Relaxed surfaces of La4Co3O9 (Pnma)

Miller indices refer to the conventional cell with roughly a = 5.5 Å, b = 28.5 Å, c = 5.7 Å. A slab's termination, or an adsorbate's site, needn't be the most stable one. Unless it was free, the lattice is the bulk crystal's, which may come from another functional.

A (100) slab with O added as an adsorbate (24 Co, 32 La and 73 O atoms, net moment 1.5 μB), relaxed in r2SCAN with the first 92 atoms held:
129
Lattice="5.6622 0 0 0 28.4393 0 0 0 26.4708" pbc="T T F"
O 3.863 2.99 6.763
O 3.863 11.23 6.763
O 4.691 17.507 6.926
O 4.691 25.152 6.926
Co 5.519 2.855 7.746
Co 5.519 11.365 7.746
O 4.974 21.329 7.745
La 3.04 4.859 7.889
La 3.04 9.361 7.889
Co 3.014 17.57 7.907
Co 3.014 25.089 7.907
La 2.784 1.328 8.04
Co 0.231 7.11 7.96
La 2.784 12.891 8.04
La 5.522 15.661 8.036
La 5.522 26.998 8.036
O 0.311 0.904 8.079
O 5.321 5.417 8.133
O 2.173 7.11 8.104
O 5.321 8.803 8.133
O 0.311 13.315 8.079
La 0.074 19.222 8.131
La 0.074 23.437 8.131
O 3.229 15.16 8.248
O 2.468 19.529 8.228
O 2.468 23.13 8.228
O 3.229 27.499 8.248
Co 3.138 21.329 8.332
O 1.497 3.307 8.834
O 1.497 10.912 8.834
O 1.38 17.17 9.074
O 1.38 25.489 9.074
O 4.321 2.934 9.365
O 4.321 11.286 9.365
O 4.18 17.608 9.548
O 4.18 25.051 9.548
Co 2.448 7.11 10.16
O 3.483 21.329 10.387
Co 2.77 3.108 10.536
La 5.527 4.91 10.541
O 3.145 5.34 10.479
O 3.145 8.88 10.479
La 5.527 9.309 10.541
Co 2.77 11.112 10.536
O 2.5 0.91 10.582
La 0.064 1.39 10.646
La 0.064 12.83 10.646
O 2.5 13.309 10.582
La 2.924 15.648 10.618
La 2.924 27.011 10.618
O 5.375 15.16 10.701
Co 0.062 17.381 10.69
O 0.405 19.574 10.701
O 0.405 23.085 10.701
Co 0.062 25.278 10.69
O 5.375 27.499 10.701
La 2.767 19.148 10.759
La 2.767 23.511 10.759
O 0.668 7.11 11.001
Co 5.349 21.329 10.99
O 1.244 3.335 11.73
O 1.244 10.885 11.73
O 1.566 17.208 11.934
O 1.566 25.451 11.934
O 4.097 2.988 12.038
O 4.097 11.231 12.038
O 4.418 17.554 12.242
O 4.418 25.105 12.242
Co 0.313 7.11 12.981
O 4.994 21.329 12.97
La 2.895 4.928 13.212
La 2.895 9.292 13.212
O 0.288 0.941 13.271
Co 5.601 3.161 13.281
O 5.257 5.354 13.271
O 5.257 8.865 13.271
Co 5.601 11.058 13.281
O 0.288 13.279 13.271
La 5.599 15.61 13.325
La 5.599 27.049 13.325
La 2.738 1.428 13.354
La 2.738 12.792 13.354
O 3.163 15.13 13.39
Co 2.893 17.327 13.436
La 0.136 19.13 13.43
La 0.136 23.529 13.43
Co 2.893 25.332 13.436
O 3.163 27.529 13.39
O 2.518 19.56 13.493
O 2.518 23.099 13.493
O 2.179 7.11 13.585
Co 3.215 21.329 13.811
O 1.483 3.402 14.42
O 1.483 10.818 14.42
O 1.326 17.108 14.564
O 1.325 25.551 14.564
O 4.277 2.957 14.912
O 4.277 11.262 14.913
O 4.142 17.55 15.149
O 4.141 25.107 15.149
Co 2.519 7.11 15.638
O 3.993 21.329 15.636
O 2.429 0.925 15.721
O 3.176 5.337 15.731
O 3.176 8.882 15.731
O 2.429 13.296 15.721
La 5.593 4.978 15.843
La 5.593 9.241 15.842
O 0.304 19.525 15.789
O 0.305 23.132 15.788
La 0.13 1.383 15.93
La 0.13 12.836 15.93
O 5.355 15.154 15.881
La 2.871 15.617 15.943
La 2.871 27.04 15.942
O 5.355 27.503 15.881
Co 2.635 3.307 16.056
Co 2.635 10.912 16.056
Co 0.145 17.24 16.142
Co 0.144 25.421 16.144
O 0.689 7.109 16.21
La 2.627 19.309 16.207
Co 0.108 21.329 16.151
La 2.627 23.35 16.208
O 0.961 3.263 17.035
O 0.962 10.955 17.034
O 1.655 21.328 17.059
O 1.739 17.283 17.167
O 1.743 25.374 17.167

A (100) slab with O added as an adsorbate (24 Co, 32 La and 73 O atoms), relaxed in r2SCAN with the first 92 atoms held:
129
Lattice="5.6622 0 0 0 28.4393 0 0 0 26.4708" pbc="T T F"
O 3.863 2.99 6.763
O 3.863 11.23 6.763
O 4.691 17.507 6.926
O 4.691 25.152 6.926
Co 5.519 2.855 7.746
Co 5.519 11.365 7.746
O 4.974 21.329 7.745
La 3.04 4.859 7.889
La 3.04 9.361 7.889
Co 3.014 17.57 7.907
Co 3.014 25.089 7.907
La 2.784 1.328 8.04
Co 0.231 7.11 7.96
La 2.784 12.891 8.04
La 5.522 15.661 8.036
La 5.522 26.998 8.036
O 0.311 0.904 8.079
O 5.321 5.417 8.133
O 2.173 7.11 8.104
O 5.321 8.803 8.133
O 0.311 13.315 8.079
La 0.074 19.222 8.131
La 0.074 23.437 8.131
O 3.229 15.16 8.248
O 2.468 19.529 8.228
O 2.468 23.13 8.228
O 3.229 27.499 8.248
Co 3.138 21.329 8.332
O 1.497 3.307 8.834
O 1.497 10.912 8.834
O 1.38 17.17 9.074
O 1.38 25.489 9.074
O 4.321 2.934 9.365
O 4.321 11.286 9.365
O 4.18 17.608 9.548
O 4.18 25.051 9.548
Co 2.448 7.11 10.16
O 3.483 21.329 10.387
Co 2.77 3.108 10.536
La 5.527 4.91 10.541
O 3.145 5.34 10.479
O 3.145 8.88 10.479
La 5.527 9.309 10.541
Co 2.77 11.112 10.536
O 2.5 0.91 10.582
La 0.064 1.39 10.646
La 0.064 12.83 10.646
O 2.5 13.309 10.582
La 2.924 15.648 10.618
La 2.924 27.011 10.618
O 5.375 15.16 10.701
Co 0.062 17.381 10.69
O 0.405 19.574 10.701
O 0.405 23.085 10.701
Co 0.062 25.278 10.69
O 5.375 27.499 10.701
La 2.767 19.148 10.759
La 2.767 23.511 10.759
O 0.668 7.11 11.001
Co 5.349 21.329 10.99
O 1.244 3.335 11.73
O 1.244 10.885 11.73
O 1.566 17.208 11.934
O 1.566 25.451 11.934
O 4.097 2.988 12.038
O 4.097 11.231 12.038
O 4.418 17.554 12.242
O 4.418 25.105 12.242
Co 0.313 7.11 12.981
O 4.994 21.329 12.97
La 2.895 4.928 13.212
La 2.895 9.292 13.212
O 0.288 0.941 13.271
Co 5.601 3.161 13.281
O 5.257 5.354 13.271
O 5.257 8.865 13.271
Co 5.601 11.058 13.281
O 0.288 13.279 13.271
La 5.599 15.61 13.325
La 5.599 27.049 13.325
La 2.738 1.428 13.354
La 2.738 12.792 13.354
O 3.163 15.13 13.39
Co 2.893 17.327 13.436
La 0.136 19.13 13.43
La 0.136 23.529 13.43
Co 2.893 25.332 13.436
O 3.163 27.529 13.39
O 2.518 19.56 13.493
O 2.518 23.099 13.493
O 2.179 7.11 13.585
Co 3.215 21.329 13.811
O 1.474 3.394 14.423
O 1.457 10.847 14.49
O 1.341 17.162 14.61
O 1.339 25.517 14.604
O 4.223 11.237 14.662
O 4.27 2.986 14.908
O 4.17 17.523 15.146
O 4.154 25.15 15.143
Co 2.496 7.092 15.609
O 2.439 0.982 15.741
O 3.108 5.325 15.732
O 3.297 8.653 15.655
La 5.578 5.02 15.831
O 2.496 13.252 15.773
O 0.357 19.675 15.824
O 0.325 23.061 15.848
La 0.119 1.44 15.928
O 5.344 15.106 15.898
La 2.879 15.532 15.938
O 3.488 21.342 15.868
La 2.868 27.112 15.935
O 5.354 27.546 15.89
La 5.58 9.379 16.006
La 0.048 12.73 16.025
Co 5.429 21.353 16.009
Co 2.619 3.306 16.057
La 2.621 19.068 16.086
La 2.62 23.577 16.082
O 0.693 7.133 16.18
Co 0.143 17.042 16.228
Co 0.141 25.573 16.221
Co 2.837 11.278 16.273
O 0.934 3.303 17.032
O 1.289 10.957 17.09
O 4.348 11.208 17.205
O 1.799 17.204 17.205
O 1.805 25.462 17.204

A (100) slab with O added as an adsorbate (24 Co, 32 La and 73 O atoms, net moment 0.3 μB), relaxed in r2SCAN with the first 92 atoms held:
129
Lattice="5.6622 0 0 0 28.4393 0 0 0 26.4708" pbc="T T F"
O 3.863 2.99 6.763
O 3.863 11.23 6.763
O 4.691 17.507 6.926
O 4.691 25.152 6.926
Co 5.519 2.855 7.746
Co 5.519 11.365 7.746
O 4.974 21.329 7.745
La 3.04 4.859 7.889
La 3.04 9.361 7.889
Co 3.014 17.57 7.907
Co 3.014 25.089 7.907
La 2.784 1.328 8.04
Co 0.231 7.11 7.96
La 2.784 12.891 8.04
La 5.522 15.661 8.036
La 5.522 26.998 8.036
O 0.311 0.904 8.079
O 5.321 5.417 8.133
O 2.173 7.11 8.104
O 5.321 8.803 8.133
O 0.311 13.315 8.079
La 0.074 19.222 8.131
La 0.074 23.437 8.131
O 3.229 15.16 8.248
O 2.468 19.529 8.228
O 2.468 23.13 8.228
O 3.229 27.499 8.248
Co 3.138 21.329 8.332
O 1.497 3.307 8.834
O 1.497 10.912 8.834
O 1.38 17.17 9.074
O 1.38 25.489 9.074
O 4.321 2.934 9.365
O 4.321 11.286 9.365
O 4.18 17.608 9.548
O 4.18 25.051 9.548
Co 2.448 7.11 10.16
O 3.483 21.329 10.387
Co 2.77 3.108 10.536
La 5.527 4.91 10.541
O 3.145 5.34 10.479
O 3.145 8.88 10.479
La 5.527 9.309 10.541
Co 2.77 11.112 10.536
O 2.5 0.91 10.582
La 0.064 1.39 10.646
La 0.064 12.83 10.646
O 2.5 13.309 10.582
La 2.924 15.648 10.618
La 2.924 27.011 10.618
O 5.375 15.16 10.701
Co 0.062 17.381 10.69
O 0.405 19.574 10.701
O 0.405 23.085 10.701
Co 0.062 25.278 10.69
O 5.375 27.499 10.701
La 2.767 19.148 10.759
La 2.767 23.511 10.759
O 0.668 7.11 11.001
Co 5.349 21.329 10.99
O 1.244 3.335 11.73
O 1.244 10.885 11.73
O 1.566 17.208 11.934
O 1.566 25.451 11.934
O 4.097 2.988 12.038
O 4.097 11.231 12.038
O 4.418 17.554 12.242
O 4.418 25.105 12.242
Co 0.313 7.11 12.981
O 4.994 21.329 12.97
La 2.895 4.928 13.212
La 2.895 9.292 13.212
O 0.288 0.941 13.271
Co 5.601 3.161 13.281
O 5.257 5.354 13.271
O 5.257 8.865 13.271
Co 5.601 11.058 13.281
O 0.288 13.279 13.271
La 5.599 15.61 13.325
La 5.599 27.049 13.325
La 2.738 1.428 13.354
La 2.738 12.792 13.354
O 3.163 15.13 13.39
Co 2.893 17.327 13.436
La 0.136 19.13 13.43
La 0.136 23.529 13.43
Co 2.893 25.332 13.436
O 3.163 27.529 13.39
O 2.518 19.56 13.493
O 2.518 23.099 13.493
O 2.179 7.11 13.585
Co 3.215 21.329 13.811
O 1.481 3.397 14.422
O 1.486 10.832 14.422
O 1.333 25.514 14.596
O 1.35 17.163 14.716
O 4.316 17.582 14.842
O 4.28 2.958 14.904
O 4.28 11.26 14.906
O 4.143 25.127 15.14
Co 2.521 7.109 15.639
O 2.431 0.95 15.725
O 3.181 5.325 15.736
O 3.181 8.89 15.733
La 5.59 4.992 15.841
La 5.593 9.231 15.844
O 2.446 13.299 15.753
O 5.312 15.1 15.766
O 0.479 19.687 15.846
O 0.313 23.051 15.831
La 0.131 1.42 15.933
La 0.139 12.806 15.923
O 3.505 21.277 15.869
La 2.868 27.089 15.935
O 5.352 27.524 15.889
La 2.899 15.58 16.021
Co 5.455 21.313 16.008
Co 2.64 3.325 16.06
Co 2.645 10.891 16.065
La 2.616 23.539 16.078
O 0.691 7.108 16.217
Co 5.624 17.143 16.216
La 2.742 18.993 16.181
Co 0.137 25.54 16.215
O 0.962 3.279 17.04
O 0.971 10.932 17.037
O 1.393 17.139 17.222
O 1.808 25.42 17.194
O 4.221 17.307 17.277

A (100) slab with OH added as an adsorbate (24 Co, 1 H, 32 La and 73 O atoms, net moment 0.5 μB), relaxed in r2SCAN with the first 92 atoms held:
130
Lattice="5.6622 0 0 0 28.4393 0 0 0 26.4708" pbc="T T F"
O 3.863 2.99 6.763
O 3.863 11.23 6.763
O 4.691 17.507 6.926
O 4.691 25.152 6.926
Co 5.519 2.855 7.746
Co 5.519 11.365 7.746
O 4.974 21.329 7.745
La 3.04 4.859 7.889
La 3.04 9.361 7.889
Co 3.014 17.57 7.907
Co 3.014 25.089 7.907
La 2.784 1.328 8.04
Co 0.231 7.11 7.96
La 2.784 12.891 8.04
La 5.522 15.661 8.036
La 5.522 26.998 8.036
O 0.311 0.904 8.079
O 5.321 5.417 8.133
O 2.173 7.11 8.104
O 5.321 8.803 8.133
O 0.311 13.315 8.079
La 0.074 19.222 8.131
La 0.074 23.437 8.131
O 3.229 15.16 8.248
O 2.468 19.529 8.228
O 2.468 23.13 8.228
O 3.229 27.499 8.248
Co 3.138 21.329 8.332
O 1.497 3.307 8.834
O 1.497 10.912 8.834
O 1.38 17.17 9.074
O 1.38 25.489 9.074
O 4.321 2.934 9.365
O 4.321 11.286 9.365
O 4.18 17.608 9.548
O 4.18 25.051 9.548
Co 2.448 7.11 10.16
O 3.483 21.329 10.387
Co 2.77 3.108 10.536
La 5.527 4.91 10.541
O 3.145 5.34 10.479
O 3.145 8.88 10.479
La 5.527 9.309 10.541
Co 2.77 11.112 10.536
O 2.5 0.91 10.582
La 0.064 1.39 10.646
La 0.064 12.83 10.646
O 2.5 13.309 10.582
La 2.924 15.648 10.618
La 2.924 27.011 10.618
O 5.375 15.16 10.701
Co 0.062 17.381 10.69
O 0.405 19.574 10.701
O 0.405 23.085 10.701
Co 0.062 25.278 10.69
O 5.375 27.499 10.701
La 2.767 19.148 10.759
La 2.767 23.511 10.759
O 0.668 7.11 11.001
Co 5.349 21.329 10.99
O 1.244 3.335 11.73
O 1.244 10.885 11.73
O 1.566 17.208 11.934
O 1.566 25.451 11.934
O 4.097 2.988 12.038
O 4.097 11.231 12.038
O 4.418 17.554 12.242
O 4.418 25.105 12.242
Co 0.313 7.11 12.981
O 4.994 21.329 12.97
La 2.895 4.928 13.212
La 2.895 9.292 13.212
O 0.288 0.941 13.271
Co 5.601 3.161 13.281
O 5.257 5.354 13.271
O 5.257 8.865 13.271
Co 5.601 11.058 13.281
O 0.288 13.279 13.271
La 5.599 15.61 13.325
La 5.599 27.049 13.325
La 2.738 1.428 13.354
La 2.738 12.792 13.354
O 3.163 15.13 13.39
Co 2.893 17.327 13.436
La 0.136 19.13 13.43
La 0.136 23.529 13.43
Co 2.893 25.332 13.436
O 3.163 27.529 13.39
O 2.518 19.56 13.493
O 2.518 23.099 13.493
O 2.179 7.11 13.585
Co 3.215 21.329 13.811
O 1.482 3.403 14.42
O 1.482 10.819 14.42
O 1.333 17.089 14.565
O 1.335 25.561 14.569
O 4.279 2.96 14.91
O 4.278 11.26 14.911
O 4.136 25.107 15.146
O 4.125 17.554 15.164
Co 2.518 7.108 15.638
O 2.434 0.947 15.726
O 3.174 5.336 15.732
O 3.173 8.883 15.733
O 2.431 13.282 15.724
O 3.788 21.322 15.698
La 5.592 4.977 15.843
La 5.592 9.24 15.842
O 0.361 19.485 15.776
O 0.35 23.165 15.799
La 0.128 1.386 15.93
La 0.127 12.831 15.928
O 5.345 15.153 15.879
La 2.871 15.601 15.942
La 2.877 27.056 15.941
O 5.354 27.505 15.888
Co 2.634 3.297 16.056
Co 2.634 10.912 16.058
Co 0.153 17.244 16.144
O 0.687 7.11 16.207
La 2.62 19.254 16.188
Co 0.007 21.353 16.216
La 2.649 23.429 16.165
Co 0.163 25.426 16.161
O 0.958 3.264 17.037
O 0.958 10.955 17.036
O 1.74 17.249 17.185
O 1.799 25.388 17.186
O 1.627 21.31 17.508
H 1.308 21.439 18.405

A (100) slab with OH added as an adsorbate (24 Co, 1 H, 32 La and 73 O atoms, net moment 1 μB), relaxed in r2SCAN with the first 92 atoms held:
130
Lattice="5.6622 0 0 0 28.4393 0 0 0 26.4708" pbc="T T F"
O 3.863 2.99 6.763
O 3.863 11.23 6.763
O 4.691 17.507 6.926
O 4.691 25.152 6.926
Co 5.519 2.855 7.746
Co 5.519 11.365 7.746
O 4.974 21.329 7.745
La 3.04 4.859 7.889
La 3.04 9.361 7.889
Co 3.014 17.57 7.907
Co 3.014 25.089 7.907
La 2.784 1.328 8.04
Co 0.231 7.11 7.96
La 2.784 12.891 8.04
La 5.522 15.661 8.036
La 5.522 26.998 8.036
O 0.311 0.904 8.079
O 5.321 5.417 8.133
O 2.173 7.11 8.104
O 5.321 8.803 8.133
O 0.311 13.315 8.079
La 0.074 19.222 8.131
La 0.074 23.437 8.131
O 3.229 15.16 8.248
O 2.468 19.529 8.228
O 2.468 23.13 8.228
O 3.229 27.499 8.248
Co 3.138 21.329 8.332
O 1.497 3.307 8.834
O 1.497 10.912 8.834
O 1.38 17.17 9.074
O 1.38 25.489 9.074
O 4.321 2.934 9.365
O 4.321 11.286 9.365
O 4.18 17.608 9.548
O 4.18 25.051 9.548
Co 2.448 7.11 10.16
O 3.483 21.329 10.387
Co 2.77 3.108 10.536
La 5.527 4.91 10.541
O 3.145 5.34 10.479
O 3.145 8.88 10.479
La 5.527 9.309 10.541
Co 2.77 11.112 10.536
O 2.5 0.91 10.582
La 0.064 1.39 10.646
La 0.064 12.83 10.646
O 2.5 13.309 10.582
La 2.924 15.648 10.618
La 2.924 27.011 10.618
O 5.375 15.16 10.701
Co 0.062 17.381 10.69
O 0.405 19.574 10.701
O 0.405 23.085 10.701
Co 0.062 25.278 10.69
O 5.375 27.499 10.701
La 2.767 19.148 10.759
La 2.767 23.511 10.759
O 0.668 7.11 11.001
Co 5.349 21.329 10.99
O 1.244 3.335 11.73
O 1.244 10.885 11.73
O 1.566 17.208 11.934
O 1.566 25.451 11.934
O 4.097 2.988 12.038
O 4.097 11.231 12.038
O 4.418 17.554 12.242
O 4.418 25.105 12.242
Co 0.313 7.11 12.981
O 4.994 21.329 12.97
La 2.895 4.928 13.212
La 2.895 9.292 13.212
O 0.288 0.941 13.271
Co 5.601 3.161 13.281
O 5.257 5.354 13.271
O 5.257 8.865 13.271
Co 5.601 11.058 13.281
O 0.288 13.279 13.271
La 5.599 15.61 13.325
La 5.599 27.049 13.325
La 2.738 1.428 13.354
La 2.738 12.792 13.354
O 3.163 15.13 13.39
Co 2.893 17.327 13.436
La 0.136 19.13 13.43
La 0.136 23.529 13.43
Co 2.893 25.332 13.436
O 3.163 27.529 13.39
O 2.518 19.56 13.493
O 2.518 23.099 13.493
O 2.179 7.11 13.585
Co 3.215 21.329 13.811
O 1.482 3.393 14.423
O 1.457 10.82 14.491
O 1.341 17.15 14.611
O 1.34 25.508 14.606
O 4.242 11.286 14.762
O 4.282 2.969 14.903
O 4.173 17.505 15.145
O 4.163 25.137 15.139
Co 2.509 7.124 15.623
O 2.432 0.949 15.724
O 3.224 8.906 15.697
O 2.404 13.288 15.716
La 5.585 5.026 15.831
O 3.185 5.327 15.75
O 0.348 19.648 15.829
O 0.337 23.03 15.84
La 0.14 1.453 15.933
La 5.589 9.276 15.931
O 5.352 15.071 15.906
La 2.873 15.526 15.932
O 3.484 21.325 15.869
La 2.877 27.114 15.931
O 5.351 27.543 15.892
La 0.119 12.747 15.996
Co 5.427 21.335 16.01
Co 2.645 3.367 16.064
Co 2.779 10.89 16.096
La 2.618 19.065 16.081
La 2.621 23.58 16.081
O 0.668 7.164 16.231
Co 0.143 17.039 16.227
Co 0.142 25.588 16.224
O 0.959 3.314 17.038
O 1.356 10.923 17.125
O 1.79 17.198 17.211
O 1.8 25.452 17.207
O 4.332 11.132 17.353
H 4.107 11.011 18.278

A (100) slab with OH added as an adsorbate (24 Co, 1 H, 32 La and 73 O atoms, net moment 1 μB), relaxed in r2SCAN with the first 92 atoms held:
130
Lattice="5.6622 0 0 0 28.4393 0 0 0 26.4708" pbc="T T F"
O 3.863 2.99 6.763
O 3.863 11.23 6.763
O 4.691 17.507 6.926
O 4.691 25.152 6.926
Co 5.519 2.855 7.746
Co 5.519 11.365 7.746
O 4.974 21.329 7.745
La 3.04 4.859 7.889
La 3.04 9.361 7.889
Co 3.014 17.57 7.907
Co 3.014 25.089 7.907
La 2.784 1.328 8.04
Co 0.231 7.11 7.96
La 2.784 12.891 8.04
La 5.522 15.661 8.036
La 5.522 26.998 8.036
O 0.311 0.904 8.079
O 5.321 5.417 8.133
O 2.173 7.11 8.104
O 5.321 8.803 8.133
O 0.311 13.315 8.079
La 0.074 19.222 8.131
La 0.074 23.437 8.131
O 3.229 15.16 8.248
O 2.468 19.529 8.228
O 2.468 23.13 8.228
O 3.229 27.499 8.248
Co 3.138 21.329 8.332
O 1.497 3.307 8.834
O 1.497 10.912 8.834
O 1.38 17.17 9.074
O 1.38 25.489 9.074
O 4.321 2.934 9.365
O 4.321 11.286 9.365
O 4.18 17.608 9.548
O 4.18 25.051 9.548
Co 2.448 7.11 10.16
O 3.483 21.329 10.387
Co 2.77 3.108 10.536
La 5.527 4.91 10.541
O 3.145 5.34 10.479
O 3.145 8.88 10.479
La 5.527 9.309 10.541
Co 2.77 11.112 10.536
O 2.5 0.91 10.582
La 0.064 1.39 10.646
La 0.064 12.83 10.646
O 2.5 13.309 10.582
La 2.924 15.648 10.618
La 2.924 27.011 10.618
O 5.375 15.16 10.701
Co 0.062 17.381 10.69
O 0.405 19.574 10.701
O 0.405 23.085 10.701
Co 0.062 25.278 10.69
O 5.375 27.499 10.701
La 2.767 19.148 10.759
La 2.767 23.511 10.759
O 0.668 7.11 11.001
Co 5.349 21.329 10.99
O 1.244 3.335 11.73
O 1.244 10.885 11.73
O 1.566 17.208 11.934
O 1.566 25.451 11.934
O 4.097 2.988 12.038
O 4.097 11.231 12.038
O 4.418 17.554 12.242
O 4.418 25.105 12.242
Co 0.313 7.11 12.981
O 4.994 21.329 12.97
La 2.895 4.928 13.212
La 2.895 9.292 13.212
O 0.288 0.941 13.271
Co 5.601 3.161 13.281
O 5.257 5.354 13.271
O 5.257 8.865 13.271
Co 5.601 11.058 13.281
O 0.288 13.279 13.271
La 5.599 15.61 13.325
La 5.599 27.049 13.325
La 2.738 1.428 13.354
La 2.738 12.792 13.354
O 3.163 15.13 13.39
Co 2.893 17.327 13.436
La 0.136 19.13 13.43
La 0.136 23.529 13.43
Co 2.893 25.332 13.436
O 3.163 27.529 13.39
O 2.518 19.56 13.493
O 2.518 23.099 13.493
O 2.179 7.11 13.585
Co 3.215 21.329 13.811
O 1.486 3.374 14.427
O 1.483 10.83 14.423
O 1.337 17.155 14.604
O 1.331 25.496 14.693
O 4.276 2.945 14.904
O 4.283 11.272 14.899
O 4.242 25.095 14.954
O 4.157 17.534 15.142
Co 2.521 7.115 15.639
O 2.438 0.874 15.74
O 3.196 5.316 15.741
O 3.192 8.913 15.745
O 2.432 13.284 15.723
La 5.591 4.997 15.843
La 5.588 9.221 15.841
O 0.327 19.641 15.83
O 0.434 23.006 15.841
O 5.324 27.546 15.773
La 0.15 1.424 15.914
La 0.14 12.784 15.934
O 5.351 15.132 15.894
La 2.874 15.559 15.932
O 3.492 21.373 15.881
Co 5.444 21.354 16.011
La 2.918 27.086 16
Co 2.653 3.371 16.072
Co 2.648 10.873 16.064
La 2.615 19.099 16.076
Co 0.057 25.494 16.15
O 0.685 7.107 16.225
Co 0.139 17.09 16.222
La 2.705 23.625 16.164
O 0.982 3.284 17.042
O 0.969 10.935 17.045
O 1.8 17.232 17.203
O 1.511 25.476 17.208
O 4.372 25.27 17.483
H 4.815 25.27 18.337

A (100) slab (24 Co, 32 La and 72 O atoms), relaxed in r2SCAN with the first 92 atoms held:
128
Lattice="5.6622 0 0 0 28.4393 0 0 0 26.4708" pbc="T T F"
O 3.863 2.99 6.763
O 3.863 11.23 6.763
O 4.691 17.507 6.926
O 4.691 25.152 6.926
Co 5.519 2.855 7.746
Co 5.519 11.365 7.746
O 4.974 21.329 7.745
La 3.04 4.859 7.889
La 3.04 9.361 7.889
Co 3.014 17.57 7.907
Co 3.014 25.089 7.907
La 2.784 1.328 8.04
Co 0.231 7.11 7.96
La 2.784 12.891 8.04
La 5.522 15.661 8.036
La 5.522 26.998 8.036
O 0.311 0.904 8.079
O 5.321 5.417 8.133
O 2.173 7.11 8.104
O 5.321 8.803 8.133
O 0.311 13.315 8.079
La 0.074 19.222 8.131
La 0.074 23.437 8.131
O 3.229 15.16 8.248
O 2.468 19.529 8.228
O 2.468 23.13 8.228
O 3.229 27.499 8.248
Co 3.138 21.329 8.332
O 1.497 3.307 8.834
O 1.497 10.912 8.834
O 1.38 17.17 9.074
O 1.38 25.489 9.074
O 4.321 2.934 9.365
O 4.321 11.286 9.365
O 4.18 17.608 9.548
O 4.18 25.051 9.548
Co 2.448 7.11 10.16
O 3.483 21.329 10.387
Co 2.77 3.108 10.536
La 5.527 4.91 10.541
O 3.145 5.34 10.479
O 3.145 8.88 10.479
La 5.527 9.309 10.541
Co 2.77 11.112 10.536
O 2.5 0.91 10.582
La 0.064 1.39 10.646
La 0.064 12.83 10.646
O 2.5 13.309 10.582
La 2.924 15.648 10.618
La 2.924 27.011 10.618
O 5.375 15.16 10.701
Co 0.062 17.381 10.69
O 0.405 19.574 10.701
O 0.405 23.085 10.701
Co 0.062 25.278 10.69
O 5.375 27.499 10.701
La 2.767 19.148 10.759
La 2.767 23.511 10.759
O 0.668 7.11 11.001
Co 5.349 21.329 10.99
O 1.244 3.335 11.73
O 1.244 10.885 11.73
O 1.566 17.208 11.934
O 1.566 25.451 11.934
O 4.097 2.988 12.038
O 4.097 11.231 12.038
O 4.418 17.554 12.242
O 4.418 25.105 12.242
Co 0.313 7.11 12.981
O 4.994 21.329 12.97
La 2.895 4.928 13.212
La 2.895 9.292 13.212
O 0.288 0.941 13.271
Co 5.601 3.161 13.281
O 5.257 5.354 13.271
O 5.257 8.865 13.271
Co 5.601 11.058 13.281
O 0.288 13.279 13.271
La 5.599 15.61 13.325
La 5.599 27.049 13.325
La 2.738 1.428 13.354
La 2.738 12.792 13.354
O 3.163 15.13 13.39
Co 2.893 17.327 13.436
La 0.136 19.13 13.43
La 0.136 23.529 13.43
Co 2.893 25.332 13.436
O 3.163 27.529 13.39
O 2.518 19.56 13.493
O 2.518 23.099 13.493
O 2.179 7.11 13.585
Co 3.215 21.329 13.811
O 1.483 3.388 14.423
O 1.483 10.831 14.422
O 1.342 17.155 14.606
O 1.341 25.506 14.606
O 4.283 2.95 14.898
O 4.285 11.268 14.898
O 4.167 17.527 15.14
O 4.165 25.133 15.135
Co 2.522 7.109 15.638
O 2.433 0.941 15.723
O 3.195 5.309 15.743
O 3.19 8.912 15.747
O 2.436 13.279 15.721
La 5.588 5 15.841
La 5.587 9.215 15.842
O 0.345 19.647 15.833
O 0.34 23.032 15.842
La 0.141 1.44 15.935
La 0.142 12.774 15.935
O 5.351 15.121 15.89
La 2.879 15.547 15.93
O 3.489 21.331 15.868
La 2.878 27.11 15.932
O 5.352 27.534 15.894
Co 5.431 21.338 16.007
Co 2.649 3.349 16.064
Co 2.65 10.864 16.064
La 2.62 19.078 16.084
La 2.624 23.581 16.083
O 0.689 7.109 16.228
Co 0.143 17.07 16.226
Co 0.143 25.582 16.224
O 0.972 3.287 17.045
O 0.973 10.927 17.046
O 1.797 17.209 17.208
O 1.802 25.451 17.208
